Relaxed crystal structures

LuRu4B4 (I41/acd), relaxed in r2SCAN:
{"group": "I4_1/acd", "origin": 2, "cell": {"a": 7.409, "c": 14.944}, "sites": [["Lu", "8b", 0, 0.25, 0.125], ["Ru", "32g", 0.115, 0.1, 0.4367], ["B", "32g", 0.1393, 0.0823, 0.2938]]}

Ru4B5 (P63/mmc), relaxed in r2SCAN:
{"group": "P6_3/mmc", "cell": {"a": 2.884, "c": 24.128}, "sites": [["Ru", "4f", "1/3", "2/3", 0.1916], ["Ru", "4f", "1/3", "2/3", 0.0745], ["B", "2d", "2/3", "1/3", 0.25], ["B", "4f", "2/3", "1/3", 0.1338], ["B", "4f", "2/3", "1/3", 0.016]]}

Os4B5 (P63/mmc), relaxed in r2SCAN:
{"group": "P6_3/mmc", "cell": {"a": 2.904, "c": 24.337}, "sites": [["Os", "4f", "1/3", "2/3", 0.1914], ["Os", "4f", "1/3", "2/3", 0.0744], ["B", "2d", "2/3", "1/3", 0.25], ["B", "4f", "2/3", "1/3", 0.1337], ["B", "4f", "2/3", "1/3", 0.0159]]}

W4Re2B3 (I4/mcm), relaxed in r2SCAN:
{"group": "I4/mcm", "cell": {"a": 5.541, "c": 14.064}, "sites": [["Re", "8h", 0.1666, 0.6666, 0], ["W", "16l", 0.1696, 0.6696, 0.3345], ["B", "4a", 0, 0, 0.25], ["B", "8f", 0, 0, 0.0782]]}

Re2Ir2B5 (P63/mmc), relaxed in r2SCAN:
{"group": "P6_3/mmc", "cell": {"a": 2.939, "c": 24.317}, "sites": [["Ir", "4f", "1/3", "2/3", 0.1932], ["Re", "4f", "1/3", "2/3", 0.0757], ["B", "2d", "2/3", "1/3", 0.25], ["B", "4f", "2/3", "1/3", 0.1352], ["B", "4f", "2/3", "1/3", 0.0153]]}

Ru2Os10B15 (Cmcm), relaxed in r2SCAN:
{"group": "Cmcm", "cell": {"a": 8.702, "b": 5.024, "c": 24.311}, "sites": [["Os", "8f", 0, 0.3334, 0.1912], ["Os", "16h", 0.3333, 0.3335, 0.1914], ["Ru", "8f", 0, 0.3336, 0.0742], ["Os", "16h", 0.3335, 0.3333, 0.0743], ["B", "4c", 0, 0.6668, 0.25], ["B", "8g", 0.3333, 0.6667, 0.25], ["B", "8f", 0, 0.6667, 0.1335], ["B", "16h", 0.3333, 0.6667, 0.1334], ["B", "8f", 0, 0.6664, 0.0157], ["B", "16h", 0.3334, 0.6668, 0.016]]}

Os4B5 (P-6m2), relaxed in r2SCAN:
{"group": "P-6m2", "cell": {"a": 2.904, "c": 24.337}, "sites": [["Os", "1c", "1/3", "2/3", 0], ["Os", "2h", "1/3", "2/3", 0.117], ["Os", "2i", "2/3", "1/3", 0.2658], ["Os", "2i", "2/3", "1/3", 0.3828], ["Os", "1f", "2/3", "1/3", 0.5], ["B", "2i", "2/3", "1/3", 0.0579], ["B", "2i", "2/3", "1/3", 0.1755], ["B", "2h", "1/3", "2/3", 0.2074], ["B", "2h", "1/3", "2/3", 0.3252], ["B", "2h", "1/3", "2/3", 0.4415]]}

Os4B5 (P63/mmc), relaxed in r2SCAN:
{"group": "P6_3/mmc", "cell": {"a": 2.903, "c": 48.741}, "sites": [["Os", "2a", 0, 0, 0], ["Os", "4e", 0, 0, 0.0587], ["Os", "4e", 0, 0, 0.1172], ["Os", "4f", "1/3", "2/3", 0.1916], ["Os", "2c", "1/3", "2/3", 0.25], ["B", "4f", "1/3", "2/3", 0.0298], ["B", "4f", "1/3", "2/3", 0.0877], ["B", "4f", "1/3", "2/3", 0.1464], ["B", "4e", 0, 0, 0.1623], ["B", "4e", 0, 0, 0.2211]]}
